Relaxed structures from a DFT study of an O vacancy near the interface of amorphous Al2O3 on amorphous InGa3Zn2O8

They can include metastable forms and reference structures, such as a clean host or a free molecule. Learned potentials proposed many of the starting structures, and made any amorphous part.

A periodic cell (Al52Ga30In10O157Zn20, charge +1, net moment 1 μB), relaxed in r2SCAN:
269
Lattice="11 0 0 0 11 0 0 0 25.3497" pbc="T T T"
Ga 8.363 3.889 0.233
O 7.855 9.374 0.245
O 0.269 9.906 0.298
In 2.514 3.91 0.433
Zn 7.53 0.32 0.726
Zn 3.593 0.68 0.676
O 5.63 7.197 0.791
Ga 9.574 9.091 0.935
Ga 5.542 5.233 0.969
Ga 3.423 7.343 1.015
O 5.779 3.176 1.227
O 8.93 5.441 1.201
O 3.683 5.475 1.173
In 10.963 6.185 1.238
O 1.502 7.724 1.202
O 8.987 2.803 1.615
O 2.981 2.297 1.683
Zn 10.928 2.882 1.692
O 0.361 0.997 1.772
O 3.27 10.136 1.765
Zn 1.429 9.69 1.912
O 6.227 0.317 2.194
O 8.961 10.551 2.172
O 0.782 4.475 2.337
O 9.847 7.787 2.325
Ga 6.001 2.065 2.636
O 5.992 5.487 2.822
Zn 8.302 6.413 2.805
O 3.916 7.85 2.795
Ga 10.29 0.383 3.151
Zn 8.616 3.693 3.234
O 7.237 7.984 3.19
Ga 5.595 7.263 3.324
Ga 2.781 2.008 3.454
Ga 3.833 9.888 3.48
In 7.251 10.004 3.492
O 0.359 9.824 3.61
O 7.275 2.418 3.923
O 4.615 2.508 3.896
Zn 4.755 4.534 3.896
O 0.962 6.735 3.878
Ga 10.699 8.065 3.954
Ga 1.286 4.841 4.08
O 2.836 0.36 4.174
O 8.686 5.202 4.332
Zn 2.798 7.151 4.33
O 10.009 1.789 4.361
O 5.376 9.823 4.485
O 1.734 2.962 4.589
O 3.116 5.214 4.685
O 8.556 10.645 5.011
O 2.896 8.931 5.083
Ga 8.276 1.506 5.209
O 5.103 7.241 5.173
Zn 1.569 10.388 5.16
Ga 5.393 2.421 5.622
O 9.923 7.875 5.579
O 5.846 4.215 5.651
Zn 10.574 3.084 5.815
O 0.548 4.752 5.845
Ga 4.544 8.856 5.998
O 6.614 1.161 6.14
In 7.768 4.981 6.232
Zn 4.742 5.829 6.37
O 8.7 2.858 6.512
In 2.398 3.764 6.543
Zn 10.754 6.364 6.642
O 0.329 10.18 6.567
In 9.113 9.445 6.669
O 3.973 2.326 6.823
O 4.51 10.42 7.133
Ga 6.292 10.803 7.347
O 7.14 9.194 7.358
O 0.771 2.518 7.488
O 9.193 5.698 7.501
O 1.347 7.148 7.516
Zn 0.08 0.734 7.597
O 6.273 5.99 7.614
O 3.609 5.035 7.732
O 4.198 7.982 7.823
Ga 0.916 8.85 7.808
O 9.125 0.356 8.089
Ga 4.34 1.71 8.531
In 8.004 2.224 8.514
O 10.161 8.848 8.502
O 2.124 9.959 8.632
O 6.13 1.084 8.73
Zn 2.855 6.607 8.715
In 6.207 7.743 8.804
Ga 3.922 9.596 8.778
Ga 5.39 4.766 8.888
O 7.086 3.995 9.06
Ga 0.343 2.858 9.297
Zn 8.731 5.16 9.282
O 4.478 3.209 9.63
O 9.599 3.253 9.591
O 0.205 0.947 9.739
O 1.638 4.04 9.815
O 5.494 9.572 9.764
O 4.844 6.236 9.948
Ga 9.55 7.89 9.935
Ga 9.569 10.961 9.931
O 7.835 7.245 9.959
Zn 1.948 0.164 10.165
O 10.098 6.221 10.393
Zn 6.287 0.183 10.595
O 8.167 1.006 10.579
O 2.088 6.986 10.583
Ga 3.094 3.372 10.808
O 9.798 9.463 11.019
O 2.955 9.821 11.141
In 0.775 5.432 11.234
O 2.427 1.724 11.369
In 9.165 2.618 11.703
Zn 7.88 6.31 11.766
Ga 4.464 6.371 11.757
Ga 2.203 8.33 11.875
O 5.294 1.013 12.044
O 0.042 3.521 12.047
O 3.526 4.685 12.037
O 8.206 4.46 12.136
Zn 3.667 0.121 12.444
O 6.103 6.925 12.381
Ga 1.068 1.523 12.719
O 10.29 1.026 12.766
O 3.52 7.518 12.934
Ga 9.873 9.105 12.88
O 8.524 7.836 12.973
O 0.654 8.339 12.986
O 0.672 5.653 13.308
O 1.988 0.02 13.421
Ga 6.186 1.846 13.39
Ga 6.761 8.252 13.533
O 8.037 2.094 13.601
O 6 3.662 13.639
Zn 4.127 4.121 13.757
Al 7.835 4.089 13.826
O 6.602 10.052 13.753
Al 0.199 4.05 13.859
O 1.422 2.746 13.987
Al 0.734 7.08 14.284
O 9.741 10.03 14.455
Ga 9.46 0.938 14.57
O 9.551 4.002 14.563
O 7.518 5.614 14.771
Al 3.782 7.521 14.793
O 4.233 5.715 14.973
O 5.542 1.362 15.106
O 5.794 7.625 15.072
O 3.426 9.321 15.061
Al 2.053 10.479 15.09
O 2.138 6.836 15.255
O 10.368 7.297 15.336
Al 6.51 10.848 15.301
O 3.339 3.438 15.496
Al 5.902 5.802 15.609
Al 8.801 6.507 15.714
O 10.588 1.91 15.843
Al 1.545 2.509 15.78
O 0.874 4.298 15.775
Al 2.571 5.147 15.829
O 8.097 0.38 15.904
O 2.361 0.949 16.005
Al 9.997 9.009 15.98
O 0.746 9.661 16.01
O 8.302 8.227 16.073
Al 4.843 2.703 16.154
Al 9.858 3.562 16.357
O 5.872 4.136 16.456
O 5.791 9.811 16.503
Al 6.639 8.224 16.733
Al 4.124 9.37 16.714
O 8.167 2.878 16.941
O 9.059 5.188 16.905
O 4.12 7.655 16.995
O 6.75 6.384 17.161
Al 7.388 4.433 17.352
Al 8.056 1.218 17.47
O 2.657 5.309 17.577
O 2.989 10.211 17.641
O 4.41 1.961 17.653
O 1.652 2.584 17.73
Al 1.239 9.641 17.743
Al 2.788 1.038 17.897
Al 2.954 6.982 18.133
O 10.277 9.139 18.061
O 10.432 3.483 18.164
O 1.495 7.973 18.213
O 6.631 0.63 18.328
Al 1.307 4.341 18.353
O 9.466 0.829 18.468
Al 0.031 1.815 18.512
O 6.945 8.552 18.458
O 1.008 0.229 18.557
O 0.233 5.739 18.584
Al 9.569 5.071 18.938
Al 7.351 6.847 18.924
Al 10.858 7.449 18.937
O 7.614 4.796 19.072
O 9.101 6.883 19.054
Al 5.235 1.579 19.21
Al 9.552 10.258 19.331
Al 6.477 10.079 19.377
O 3.495 0.959 19.66
O 4.829 9.366 19.658
O 3.554 6.802 19.763
O 6.059 2.932 20.134
O 1.995 4.245 20.068
O 6.061 6.455 20.085
O 0.582 1.913 20.224
O 8.06 10.088 20.224
Al 1.095 0.163 20.461
Al 6.242 4.718 20.531
O 5.808 0.481 20.624
Al 5.004 7.842 20.638
O 2.215 9.757 20.591
O 9.878 4.716 20.665
O 0.283 7.521 20.661
Al 3.891 10.501 20.672
Al 3.036 5.508 20.823
O 10.548 10.33 20.752
Al 1.399 3.036 21.249
O 4.466 4.626 21.409
Al 6.659 1.836 21.491
Al 0.125 5.852 21.523
Al 1.825 8.163 21.53
O 6.344 8.582 21.631
O 1.88 6.253 21.921
O 3.686 8.176 21.892
Al 7.701 9.576 21.892
O 8.341 2.353 21.985
O 7.279 4.892 22.04
Al 8.971 4.224 22.147
O 1.101 0.422 22.261
O 2.778 2.459 22.262
O 0.483 3.974 22.395
O 4.01 10.934 22.489
Al 10.722 10.19 22.579
Al 4.217 3.409 22.677
O 9.194 9.067 22.717
O 9.864 6.05 22.758
O 7.193 0.101 22.86
O 5.709 2.473 22.856
Al 2.572 0.828 23.045
O 0.913 8.844 23.039
Al 8.525 1.355 23.47
Al 6.661 5.767 23.463
O 5.086 6.391 23.503
Al 4.29 7.911 23.498
Al 5.465 10.801 23.538
Al 9.324 7.484 23.55
O 10.036 0.483 23.878
O 9.322 3.791 23.955
Al 0.09 3.971 24.075
O 7.662 7.112 24.066
O 5.454 9.143 24.169
O 4.103 3.496 24.441
O 2.151 0.552 24.701
O 2.959 8.028 24.655
Al 5.759 2.603 24.781
O 6.692 4.574 24.848
Al 1.127 8.4 24.786
O 5.176 0.868 24.913
O 7.587 1.917 24.881
O 0.968 5.175 25.003
O 10.34 7.708 24.994
O 0.56 2.604 25.096
Al 6.647 8.191 25.087
Al 0.443 0.759 25.236

A periodic cell (Al52Ga30In10O157Zn20, charge +1, net moment 1 μB), relaxed in r2SCAN:
269
Lattice="11 0 0 0 11 0 0 0 25.3497" pbc="T T T"
Ga 8.353 3.887 0.237
O 7.849 9.366 0.24
O 0.265 9.903 0.294
In 2.511 3.912 0.428
Zn 7.523 0.314 0.711
Zn 3.588 0.686 0.681
O 5.627 7.197 0.799
Ga 9.569 9.087 0.935
Ga 5.536 5.237 0.976
Ga 3.405 7.342 1.033
O 5.776 3.183 1.233
O 3.676 5.476 1.18
O 8.909 5.453 1.179
In 10.94 6.183 1.222
O 1.488 7.72 1.208
O 8.98 2.81 1.623
O 2.971 2.306 1.686
Zn 10.928 2.885 1.699
O 0.351 0.996 1.77
O 3.268 10.141 1.773
Zn 1.428 9.694 1.904
O 6.235 0.331 2.186
O 8.957 10.548 2.151
O 9.839 7.776 2.333
O 0.748 4.498 2.353
Ga 6.007 2.074 2.64
O 5.984 5.499 2.833
Zn 8.276 6.398 2.792
O 3.904 7.855 2.811
Ga 10.267 0.386 3.144
O 7.235 7.989 3.199
Zn 8.646 3.66 3.272
Ga 5.589 7.277 3.331
Ga 2.779 2.018 3.46
Ga 3.83 9.899 3.492
In 7.254 10.014 3.482
O 0.339 9.818 3.59
O 4.617 2.51 3.9
Zn 4.764 4.533 3.914
O 0.987 6.763 3.938
O 7.255 2.416 3.962
Ga 10.688 8.057 3.96
Ga 1.269 4.865 4.089
O 2.812 0.367 4.172
O 9.992 1.83 4.31
O 8.694 5.208 4.324
Zn 2.829 7.175 4.405
O 5.386 9.87 4.473
O 1.72 2.976 4.583
O 3.118 5.214 4.704
O 8.594 10.666 4.964
O 2.941 8.965 5.132
Zn 1.537 10.338 5.106
Ga 8.294 1.513 5.242
O 5.09 7.282 5.184
Ga 5.443 2.409 5.613
O 9.974 7.93 5.624
O 5.867 4.222 5.66
Zn 10.672 2.989 5.805
O 0.545 4.744 5.863
Ga 4.634 8.938 6.028
O 6.66 1.181 6.213
In 7.798 4.975 6.229
Zn 4.79 5.858 6.376
O 8.768 2.865 6.525
In 2.454 3.84 6.514
Zn 10.754 6.355 6.64
O 0.344 10.247 6.583
In 9.082 9.498 6.666
O 3.986 2.353 6.783
O 7.041 9.097 7.21
O 4.6 10.49 7.183
O 0.924 2.491 7.448
O 9.182 5.74 7.51
Ga 6.438 10.818 7.49
Zn 1.137 0.627 7.642
O 6.285 5.992 7.634
O 1.327 7.159 7.555
O 3.631 5.087 7.735
Ga 0.876 8.855 7.774
O 4.174 8.048 7.877
O 8.661 0.192 8.078
Ga 4.339 1.73 8.49
In 7.991 2.241 8.502
O 10.147 8.944 8.539
O 2.11 10.082 8.55
Zn 2.874 6.646 8.734
O 6.097 1.15 8.797
In 6.203 7.759 8.796
Ga 3.952 9.68 8.798
Ga 5.388 4.777 8.899
O 7.084 4.007 9.09
Ga 0.322 2.806 9.212
Zn 8.72 5.165 9.279
O 0.16 0.879 9.593
O 4.439 3.226 9.606
O 9.608 3.245 9.553
O 1.592 3.997 9.805
O 5.549 9.627 9.76
Ga 9.511 10.886 9.759
Ga 9.546 7.905 9.95
O 4.84 6.248 9.96
O 7.826 7.283 9.969
Zn 1.788 0.077 10.309
O 10.078 6.224 10.384
Zn 6.335 0.232 10.624
O 8.215 1.003 10.578
O 2.046 6.963 10.576
Ga 3.061 3.354 10.789
O 9.807 9.481 11.011
O 2.936 9.774 11.09
In 0.739 5.394 11.217
O 2.391 1.698 11.353
In 9.172 2.585 11.693
Ga 4.484 6.34 11.771
Zn 7.895 6.303 11.761
Ga 2.193 8.281 11.875
O 3.52 4.659 12.028
O 5.285 1.017 12.057
O 0.034 3.499 12.066
O 8.224 4.448 12.129
Zn 3.669 0.103 12.418
O 6.117 6.897 12.397
Ga 1.067 1.532 12.743
O 10.303 1.016 12.796
O 3.531 7.506 12.924
Ga 9.869 9.127 12.866
O 8.533 7.838 12.966
O 0.655 8.342 12.989
O 0.655 5.651 13.295
O 2.002 0.008 13.404
Ga 6.183 1.85 13.4
Ga 6.772 8.242 13.535
O 8.035 2.088 13.601
O 5.999 3.667 13.637
Zn 4.116 4.104 13.756
Al 7.843 4.083 13.818
O 6.6 10.043 13.753
Al 0.197 4.05 13.868
O 1.437 2.756 13.996
Al 0.725 7.074 14.278
O 9.734 10.023 14.459
Ga 9.461 0.933 14.58
O 9.55 3.995 14.572
O 7.523 5.607 14.769
Al 3.784 7.512 14.79
O 4.234 5.707 14.967
O 5.542 1.358 15.112
O 5.793 7.617 15.07
O 3.427 9.312 15.055
Al 2.055 10.471 15.082
O 2.137 6.828 15.24
O 10.368 7.287 15.342
Al 6.51 10.841 15.3
O 3.341 3.434 15.505
Al 5.904 5.792 15.602
Al 8.8 6.499 15.718
Al 1.548 2.508 15.788
O 0.875 4.298 15.778
Al 2.572 5.145 15.829
O 8.095 0.376 15.908
O 10.591 1.907 15.851
O 2.357 0.942 15.998
Al 9.996 9 15.977
O 0.746 9.654 16.004
O 8.3 8.22 16.073
Al 4.844 2.698 16.16
Al 9.853 3.556 16.364
O 5.872 4.13 16.456
O 5.79 9.804 16.501
Al 6.637 8.216 16.732
Al 4.122 9.364 16.709
O 8.165 2.873 16.95
O 9.056 5.182 16.912
O 4.115 7.649 16.991
O 6.747 6.377 17.16
Al 7.385 4.429 17.355
Al 8.052 1.212 17.475
O 2.654 5.308 17.578
O 2.987 10.205 17.637
O 4.407 1.954 17.655
O 1.653 2.579 17.73
Al 1.236 9.637 17.738
Al 2.786 1.03 17.897
Al 2.951 6.98 18.135
O 10.275 9.136 18.059
O 10.433 3.48 18.168
O 1.492 7.97 18.212
O 6.627 0.623 18.33
Al 1.304 4.339 18.353
O 9.463 0.824 18.47
Al 0.029 1.809 18.511
O 6.94 8.546 18.457
O 1.008 0.224 18.554
O 0.23 5.736 18.585
Al 9.566 5.069 18.939
Al 7.346 6.842 18.926
Al 10.855 7.446 18.937
O 7.609 4.793 19.075
O 9.098 6.88 19.055
Al 5.231 1.572 19.213
Al 9.549 10.252 19.331
Al 6.473 10.071 19.378
O 3.491 0.952 19.661
O 4.824 9.36 19.662
O 3.549 6.8 19.766
O 6.053 2.927 20.135
O 1.991 4.241 20.068
O 6.056 6.452 20.087
O 0.58 1.908 20.223
O 8.056 10.083 20.225
Al 1.093 0.159 20.461
Al 6.237 4.714 20.532
O 5.803 0.476 20.627
Al 5 7.839 20.644
O 2.212 9.752 20.593
O 9.873 4.715 20.666
O 0.279 7.518 20.662
Al 3.888 10.496 20.676
Al 3.031 5.505 20.825
O 10.546 10.326 20.752
Al 1.394 3.033 21.249
O 4.462 4.625 21.41
Al 6.654 1.832 21.492
Al 0.12 5.849 21.524
Al 1.821 8.16 21.532
O 6.341 8.581 21.634
O 1.875 6.249 21.923
O 3.68 8.173 21.897
Al 7.696 9.577 21.894
O 8.336 2.352 21.983
O 7.273 4.889 22.041
Al 8.964 4.222 22.148
O 1.097 0.418 22.262
O 2.773 2.456 22.262
O 0.478 3.969 22.395
O 4.005 10.932 22.492
Al 10.719 10.188 22.58
Al 4.212 3.406 22.676
O 9.189 9.066 22.718
O 9.861 6.047 22.762
O 7.189 0.102 22.863
O 5.704 2.471 22.857
Al 2.567 0.826 23.048
O 0.908 8.84 23.04
Al 8.523 1.36 23.471
Al 6.651 5.763 23.463
O 5.079 6.392 23.509
Al 9.315 7.482 23.549
Al 4.28 7.91 23.506
Al 5.46 10.801 23.542
O 10.032 0.484 23.878
O 9.316 3.784 23.956
Al 0.083 3.967 24.074
O 7.653 7.108 24.062
O 5.447 9.143 24.172
O 4.098 3.495 24.44
O 2.147 0.555 24.704
O 2.952 8.028 24.667
Al 5.756 2.608 24.783
O 6.681 4.569 24.846
Al 1.121 8.399 24.788
O 5.171 0.872 24.916
O 7.582 1.92 24.882
O 0.962 5.172 25.001
O 10.331 7.708 24.994
O 0.556 2.606 25.1
Al 6.639 8.185 25.086
Al 0.436 0.759 25.238

A periodic cell (Al52Ga30In10O157Zn20, charge +1, net moment 1 μB), relaxed in r2SCAN:
269
Lattice="11 0 0 0 11 0 0 0 25.3497" pbc="T T T"
Ga 8.354 3.86 0.228
O 7.842 9.374 0.245
O 0.266 9.894 0.306
In 2.51 3.894 0.425
Zn 7.515 0.314 0.72
Zn 3.589 0.683 0.676
O 5.592 7.176 0.74
Ga 9.564 9.096 0.93
Ga 5.536 5.22 0.961
Ga 3.446 7.323 0.99
O 5.777 3.175 1.226
O 8.91 5.42 1.22
O 3.675 5.452 1.175
O 1.508 7.7 1.202
In 10.959 6.172 1.274
O 8.996 2.813 1.64
O 2.96 2.294 1.688
Zn 10.935 2.869 1.709
O 0.34 0.984 1.808
O 3.258 10.136 1.757
Zn 1.43 9.647 1.912
O 6.211 0.338 2.182
O 8.96 10.544 2.189
O 9.812 7.788 2.316
O 0.739 4.465 2.391
Ga 6.037 2.084 2.647
O 5.976 5.485 2.817
Zn 8.252 6.465 2.752
O 3.915 7.847 2.775
O 7.175 8.007 3.103
Ga 10.3 0.335 3.197
Zn 8.583 3.836 3.179
Ga 5.567 7.248 3.364
Ga 2.781 2.015 3.465
Ga 3.829 9.903 3.467
In 7.209 10.008 3.463
O 0.363 9.767 3.606
Zn 4.691 4.528 3.85
O 4.63 2.493 3.885
O 7.366 2.456 3.868
O 0.861 6.718 3.881
Ga 10.623 8.059 3.963
Ga 1.273 4.815 4.135
O 2.819 0.359 4.173
Zn 2.7 7.182 4.209
O 8.612 5.301 4.341
O 5.354 9.818 4.474
O 1.812 3.011 4.626
O 3.111 5.311 4.623
O 10.136 1.501 4.659
O 8.39 10.638 5.035
O 2.897 8.899 5.06
Ga 8.257 1.544 5.204
O 5.194 7.245 5.215
Zn 1.581 10.338 5.152
O 5.724 4.225 5.636
O 9.834 7.917 5.599
Ga 5.293 2.431 5.655
O 0.644 4.902 5.943
Ga 4.534 8.836 5.991
O 6.556 1.203 6.095
In 7.601 5.082 6.177
Zn 4.602 5.839 6.339
O 8.533 2.94 6.509
O 0.286 10.252 6.516
Zn 10.729 1.112 6.59
In 2.316 3.704 6.63
Zn 10.21 3.862 6.666
Zn 10.794 6.555 6.653
In 9.082 9.533 6.67
O 3.904 2.297 6.871
O 4.521 10.391 7.111
Ga 6.288 10.823 7.284
O 9.287 5.494 7.397
O 7.153 9.224 7.431
O 0.622 2.582 7.491
O 6.23 6.014 7.572
O 3.531 5.061 7.742
O 1.237 7.358 7.656
O 4.162 7.978 7.833
O 9.154 0.507 7.885
Ga 0.868 9.092 7.868
In 7.95 2.226 8.542
Ga 4.324 1.688 8.576
O 10.091 9.097 8.621
O 2.176 10.104 8.603
O 6.107 1.062 8.711
Zn 2.794 6.662 8.704
In 6.191 7.739 8.828
Ga 3.932 9.604 8.78
Ga 5.364 4.774 8.876
O 7.068 4.032 9.042
Ga 0.313 2.688 9.346
Zn 8.731 5.175 9.282
O 4.475 3.219 9.625
O 9.582 3.251 9.565
Ga 9.64 10.874 9.707
O 1.607 3.932 9.795
O 5.48 9.537 9.797
O 4.874 6.239 9.936
O 7.877 7.153 9.902
O 0.167 0.93 9.972
Ga 9.556 7.918 10.007
Zn 1.925 0.171 10.191
O 10.216 6.245 10.22
O 8.213 0.912 10.455
Zn 6.34 0.132 10.58
O 2.175 6.912 10.636
Ga 3.083 3.347 10.804
O 9.758 9.465 11.06
O 2.928 9.781 11.121
In 0.772 5.37 11.199
O 2.465 1.7 11.406
In 9.165 2.522 11.673
Ga 4.386 6.378 11.723
Zn 7.794 6.261 11.766
Ga 2.181 8.313 11.896
O 5.311 0.968 12.01
O 0.025 3.473 12.027
O 3.501 4.67 12.025
O 8.228 4.429 12.102
O 6.049 6.928 12.346
Zn 3.67 0.088 12.413
Ga 1.059 1.482 12.716
O 10.278 1.012 12.835
Ga 9.838 9.088 12.891
O 3.499 7.513 12.957
O 8.493 7.796 12.954
O 0.627 8.305 12.982
O 0.644 5.614 13.278
Ga 6.163 1.83 13.363
O 1.989 10.981 13.411
Ga 6.732 8.229 13.515
O 8.011 2.07 13.559
O 5.987 3.649 13.605
Zn 4.118 4.114 13.744
O 6.592 10.028 13.742
Al 0.177 4.01 13.833
Al 7.835 4.052 13.792
O 1.399 2.714 13.986
Al 0.718 7.036 14.264
O 9.722 9.992 14.474
Ga 9.46 0.912 14.59
O 9.539 3.955 14.555
O 7.512 5.581 14.746
Al 3.765 7.496 14.806
O 4.223 5.692 14.975
O 5.524 1.343 15.083
O 5.789 7.598 15.065
O 3.418 9.299 15.068
Al 2.046 10.454 15.084
O 2.118 6.799 15.245
O 10.359 7.261 15.323
Al 6.496 10.831 15.285
O 3.326 3.415 15.485
Al 5.898 5.772 15.592
Al 8.789 6.477 15.697
Al 1.529 2.483 15.777
O 0.856 4.27 15.776
Al 2.556 5.117 15.826
O 8.077 0.376 15.893
O 10.584 1.881 15.875
O 2.349 0.924 16.002
Al 9.998 8.969 15.981
O 0.742 9.633 16.01
Al 4.83 2.68 16.141
O 8.3 8.194 16.075
Al 9.857 3.545 16.355
O 5.869 4.107 16.439
O 5.786 9.79 16.491
Al 6.634 8.2 16.72
Al 4.118 9.353 16.714
O 8.165 2.858 16.947
O 9.05 5.167 16.895
O 4.104 7.634 16.984
O 6.739 6.355 17.15
Al 7.38 4.411 17.343
Al 8.047 1.198 17.468
O 4.406 1.939 17.644
O 2.646 5.285 17.574
O 2.986 10.192 17.647
O 1.646 2.562 17.73
Al 1.236 9.622 17.742
Al 2.782 1.02 17.893
Al 2.944 6.958 18.128
O 10.27 9.115 18.062
O 10.427 3.468 18.168
O 1.489 7.954 18.215
O 6.623 0.606 18.324
Al 1.294 4.32 18.351
O 6.931 8.528 18.447
O 9.454 0.805 18.467
Al 0.021 1.793 18.501
O 0.998 0.207 18.557
O 0.224 5.722 18.583
Al 9.562 5.052 18.936
Al 7.342 6.824 18.913
Al 10.849 7.431 18.935
O 7.606 4.778 19.065
O 9.092 6.862 19.053
Al 5.229 1.558 19.205
Al 9.544 10.235 19.328
Al 6.47 10.056 19.369
O 3.493 0.943 19.657
O 4.822 9.348 19.658
O 3.548 6.782 19.759
O 6.056 2.913 20.128
O 1.98 4.229 20.069
O 6.055 6.437 20.079
O 0.57 1.896 20.22
O 8.05 10.059 20.22
Al 1.08 0.148 20.459
Al 6.237 4.7 20.524
O 5.806 0.464 20.625
Al 4.997 7.823 20.635
O 2.203 9.745 20.591
O 9.874 4.701 20.666
O 0.274 7.506 20.66
Al 3.881 10.483 20.67
Al 3.027 5.489 20.819
O 10.535 10.314 20.754
Al 1.383 3.02 21.248
O 4.457 4.603 21.397
Al 6.655 1.822 21.485
Al 0.118 5.84 21.521
Al 1.815 8.15 21.527
O 6.333 8.562 21.636
O 1.873 6.238 21.919
O 3.674 8.169 21.882
Al 7.691 9.558 21.89
O 8.337 2.338 21.987
O 7.275 4.877 22.034
Al 8.966 4.209 22.147
O 1.086 0.407 22.263
O 2.766 2.443 22.261
O 0.476 3.954 22.405
O 3.998 10.923 22.488
Al 10.712 10.174 22.581
Al 4.209 3.39 22.667
O 9.183 9.053 22.722
O 9.861 6.038 22.761
O 7.188 0.087 22.863
O 5.704 2.457 22.853
Al 2.558 0.814 23.046
O 0.901 8.826 23.041
Al 8.519 1.337 23.47
Al 6.654 5.757 23.453
O 5.078 6.377 23.465
Al 4.285 7.899 23.484
Al 5.455 10.795 23.532
Al 9.319 7.47 23.555
O 10.027 0.467 23.889
O 9.315 3.782 23.957
Al 0.081 3.956 24.084
O 7.654 7.101 24.07
O 5.442 9.137 24.163
O 4.097 3.483 24.434
O 2.951 8.009 24.642
O 2.141 0.548 24.706
Al 5.753 2.598 24.776
O 6.686 4.561 24.838
Al 1.119 8.377 24.786
O 5.174 0.862 24.912
O 7.588 1.916 24.886
O 0.95 5.155 25.029
O 10.332 7.695 25.004
O 0.545 2.588 25.111
Al 6.636 8.187 25.079
Al 0.433 0.745 25.253
